Relaxed structures: Fm-3m PbS(100) on Fddd Ag2SO4(001)

5 cells of PbS(100) on 3 of Ag2SO4(001), with [001] along [110]; the film is strained by +1.5% and −1.9% in the plane and +0.3% along its normal. The learned potential PET-MAD placed the film on the substrate, for up to three pairs of terminations. DFT then relaxed up to 6 Å on each side of the interface, with the rest of the substrate held and the rest of the film rigid, and the same atoms of each slab alone.

The interface (36 Ag, 72 O, 40 Pb and 58 S atoms), relaxed in r2SCAN+rVV10:
206
Lattice="2.8872 5.0776 0 -14.4358 5.0776 0 0 0 56" pbc="T T F"
O -3.486 1.649 7.571
O -5.182 3.422 7.573
O 0.593 3.422 7.573
O -12.147 6.727 7.571
O -6.373 6.726 7.571
O -8.069 8.5 7.573
S -4.33 2.54 8.402
S 1.444 2.54 8.402
S -7.217 7.617 8.402
Ag -1.507 0.809 8.501
Ag -7.146 4.308 8.495
Ag -1.372 4.308 8.495
Ag -10.169 5.886 8.501
Ag -4.394 5.886 8.501
Ag -10.034 9.386 8.495
O 0.576 1.674 9.276
O -9.228 3.407 9.264
O -3.454 3.407 9.264
O -8.085 6.751 9.276
O -2.311 6.751 9.276
O -12.115 8.484 9.264
O -2.035 0.867 10.863
O -6.628 4.212 10.863
O -0.854 4.212 10.863
O -10.696 5.945 10.863
O -4.922 5.945 10.863
O -9.515 9.289 10.863
Ag 0.043 1.814 11.647
Ag -8.71 3.274 11.64
Ag -2.936 3.274 11.64
Ag -8.619 6.892 11.647
Ag -2.844 6.892 11.647
Ag -11.597 8.352 11.64
S -11.549 5.078 11.716
S -5.774 5.078 11.716
S 0 5.078 11.716
O -10.704 4.21 12.576
O -4.93 4.21 12.576
O 0.844 4.21 12.576
O -12.393 5.945 12.576
O -6.618 5.945 12.576
O -0.844 5.945 12.576
O -0.6 1.671 14.014
O -8.062 3.407 14.014
O -2.288 3.407 14.014
O -9.261 6.749 14.014
O -3.487 6.749 14.014
O -10.949 8.484 14.014
S -7.218 2.539 14.872
S -1.444 2.539 14.872
Ag -10.105 4.38 14.872
Ag -4.331 4.38 14.872
Ag 1.444 4.38 14.872
Ag -12.992 5.776 14.872
Ag -7.218 5.776 14.872
Ag -1.444 5.776 14.872
S -10.105 7.616 14.872
O -2.288 1.671 15.731
O -6.374 3.407 15.731
O -0.6 3.407 15.731
O -10.949 6.749 15.731
O -5.175 6.749 15.731
O -9.261 8.484 15.731
O -9.505 4.21 17.168
O -3.731 4.21 17.168
O 2.043 4.21 17.168
O -13.592 5.945 17.168
O -7.817 5.945 17.168
O -2.043 5.945 17.168
S 0 0 18.026
Ag -2.887 1.841 18.026
Ag -5.774 3.237 18.026
Ag 0 3.237 18.026
S -8.662 5.078 18.026
S -2.887 5.078 18.026
Ag -11.549 6.918 18.026
Ag -5.774 6.919 18.026
Ag -8.662 8.314 18.026
O -0.844 0.868 18.885
O -7.817 4.21 18.885
O -2.043 4.21 18.885
O -9.505 5.945 18.885
O -3.731 5.945 18.885
O -10.704 9.287 18.885
O 0.608 3.395 20.343
O -12.166 6.696 20.341
O -3.513 1.57 20.434
O -8.022 8.592 20.416
O -5.167 3.32 20.465
O -6.374 6.834 20.454
Ag -7.269 4.514 21.119
Ag -4.254 5.65 21.113
Ag -10.137 9.4 21.148
Ag -1.423 0.667 21.157
Ag -1.566 4.276 21.153
Ag -9.964 5.91 21.157
S -12.999 7.581 21.201
S -4.338 2.435 21.333
S -7.195 7.731 21.319
O 0.568 1.657 22.062
O -12.132 8.424 22.067
O -3.474 3.257 22.22
O -9.221 3.532 22.16
O -2.302 6.641 22.193
O -8.059 6.92 22.215
O -6.4 4.135 23.247
O -5.07 6.179 23.217
O -1.009 4.057 23.4
O -10.568 5.95 23.415
O 0.828 5.708 23.465
O -9.578 9.452 23.454
S -5.727 5.165 24.055
S -0.049 4.793 24.252
S -11.542 5.22 24.259
Ag -0.153 1.555 24.401
Ag -11.416 8.475 24.406
Ag -8.512 3.33 24.517
Ag -2.958 6.968 24.521
Ag -2.822 3.076 24.773
Ag -8.829 6.879 24.824
O 0.788 3.789 24.96
O -4.721 4.522 24.962
O -6.708 5.822 24.976
O -12.333 6.233 25.01
O -10.793 4.303 25.166
O -0.817 5.649 25.202
S -7.18 2.607 26.595
Pb -5.833 4.902 27.204
S -3.122 3.239 27.378
S -8.682 6.484 27.393
Pb -0.679 1.761 27.542
Pb -1.726 5.806 27.544
Pb -10.054 3.927 27.554
Pb -11.178 7.845 27.553
S 0.703 4.429 27.834
S -12.538 5.251 27.812
S -0.716 1.833 30.394
Pb -3.321 3.338 30.448
S -11.11 7.838 30.417
S -9.925 3.811 30.538
Pb 0.741 4.344 30.52
S -5.922 4.816 30.508
Pb -12.572 5.324 30.511
S -1.896 5.888 30.538
Pb -8.496 6.363 30.452
Pb -4.457 7.395 30.59
Pb -0.715 1.796 33.481
S -3.313 3.32 33.481
Pb -9.954 3.828 33.481
S 0.729 4.335 33.481
Pb -5.912 4.843 33.481
S -12.552 5.351 33.481
Pb -1.87 5.859 33.481
S -8.51 6.366 33.481
S -4.468 7.382 33.481
Pb -11.109 7.89 33.481
S -0.715 1.796 36.462
Pb -3.313 3.32 36.462
S -9.954 3.828 36.462
Pb 0.729 4.335 36.462
S -5.912 4.843 36.462
Pb -12.552 5.351 36.462
S -1.87 5.859 36.462
Pb -8.51 6.366 36.462
Pb -4.468 7.382 36.462
S -11.109 7.89 36.462
Pb -0.715 1.796 39.442
S -3.313 3.32 39.442
Pb -9.954 3.828 39.442
S 0.729 4.335 39.442
Pb -5.912 4.843 39.442
S -12.552 5.351 39.442
Pb -1.87 5.859 39.442
S -8.51 6.366 39.442
S -4.468 7.382 39.442
Pb -11.109 7.89 39.442
S -0.715 1.796 42.423
Pb -3.313 3.32 42.423
S -9.954 3.828 42.423
Pb 0.729 4.335 42.423
S -5.912 4.843 42.423
Pb -12.552 5.351 42.423
S -1.87 5.859 42.423
Pb -8.51 6.366 42.423
Pb -4.468 7.382 42.423
S -11.109 7.89 42.423
Pb -0.711 1.795 45.53
Pb -9.95 3.826 45.53
Pb -5.908 4.841 45.53
Pb -1.866 5.857 45.53
Pb -11.104 7.888 45.53
S -3.306 3.317 45.575
S 0.736 4.332 45.575
S -12.545 5.348 45.575
S -8.503 6.363 45.575
S -4.461 7.379 45.575
S -0.708 1.793 48.306
S -9.947 3.824 48.306
S -5.905 4.839 48.306
S -1.863 5.855 48.306
S -11.102 7.886 48.306
Pb -3.31 3.318 48.354
Pb 0.732 4.333 48.354
Pb -12.549 5.349 48.354
Pb -8.507 6.364 48.354
Pb -4.465 7.38 48.354

The strained slab of Fm-3m PbS(100) alone (40 Pb and 40 S atoms), relaxed in r2SCAN+rVV10:
80
Lattice="2.8872 5.0776 0 -14.4358 5.0776 0 0 0 34.56" pbc="T T F"
Pb -0.776 1.814 6.878
S -3.26 3.259 6.929
Pb -10.017 3.847 6.876
S 0.776 4.273 6.93
Pb -5.976 4.862 6.878
S -12.506 5.285 6.929
Pb -1.931 5.881 6.877
S -8.464 6.3 6.928
S -4.416 7.322 6.926
Pb -11.177 7.905 6.879
S -0.709 1.766 9.659
Pb -3.32 3.297 9.707
S -9.948 3.797 9.661
Pb 0.723 4.313 9.706
S -5.911 4.808 9.66
Pb -12.557 5.327 9.706
S -1.866 5.828 9.66
Pb -8.514 6.343 9.706
Pb -4.47 7.35 9.703
S -11.103 7.858 9.661
Pb -0.729 1.778 12.811
S -3.328 3.301 12.811
Pb -9.968 3.809 12.811
S 0.714 4.317 12.811
Pb -5.926 4.824 12.811
S -12.566 5.332 12.811
Pb -1.884 5.84 12.811
S -8.524 6.348 12.811
S -4.482 7.363 12.811
Pb -11.123 7.871 12.811
S -0.729 1.778 15.792
Pb -3.328 3.301 15.792
S -9.968 3.809 15.792
Pb 0.714 4.317 15.792
S -5.926 4.824 15.792
Pb -12.566 5.332 15.792
S -1.884 5.84 15.792
Pb -8.524 6.348 15.792
Pb -4.482 7.363 15.792
S -11.123 7.871 15.792
Pb -0.729 1.778 18.772
S -3.328 3.301 18.772
Pb -9.968 3.809 18.772
S 0.714 4.317 18.772
Pb -5.926 4.824 18.772
S -12.566 5.332 18.772
Pb -1.884 5.84 18.772
S -8.524 6.348 18.772
S -4.482 7.363 18.772
Pb -11.123 7.871 18.772
S -0.729 1.778 21.753
Pb -3.328 3.301 21.753
S -9.968 3.809 21.753
Pb 0.714 4.317 21.753
S -5.926 4.824 21.753
Pb -12.566 5.332 21.753
S -1.884 5.84 21.753
Pb -8.524 6.348 21.753
Pb -4.482 7.363 21.753
S -11.123 7.871 21.753
Pb -0.725 1.776 24.86
S -3.32 3.298 24.905
Pb -9.964 3.807 24.86
S 0.722 4.314 24.905
Pb -5.922 4.823 24.86
S -12.559 5.329 24.905
Pb -1.88 5.838 24.86
S -8.517 6.345 24.905
S -4.475 7.36 24.905
Pb -11.119 7.869 24.86
S -0.722 1.774 27.636
S -9.961 3.805 27.636
S -5.919 4.821 27.636
S -1.877 5.836 27.636
S -11.116 7.867 27.636
Pb -3.324 3.299 27.684
Pb 0.718 4.315 27.684
Pb -12.563 5.33 27.684
Pb -8.521 6.346 27.684
Pb -4.479 7.361 27.684
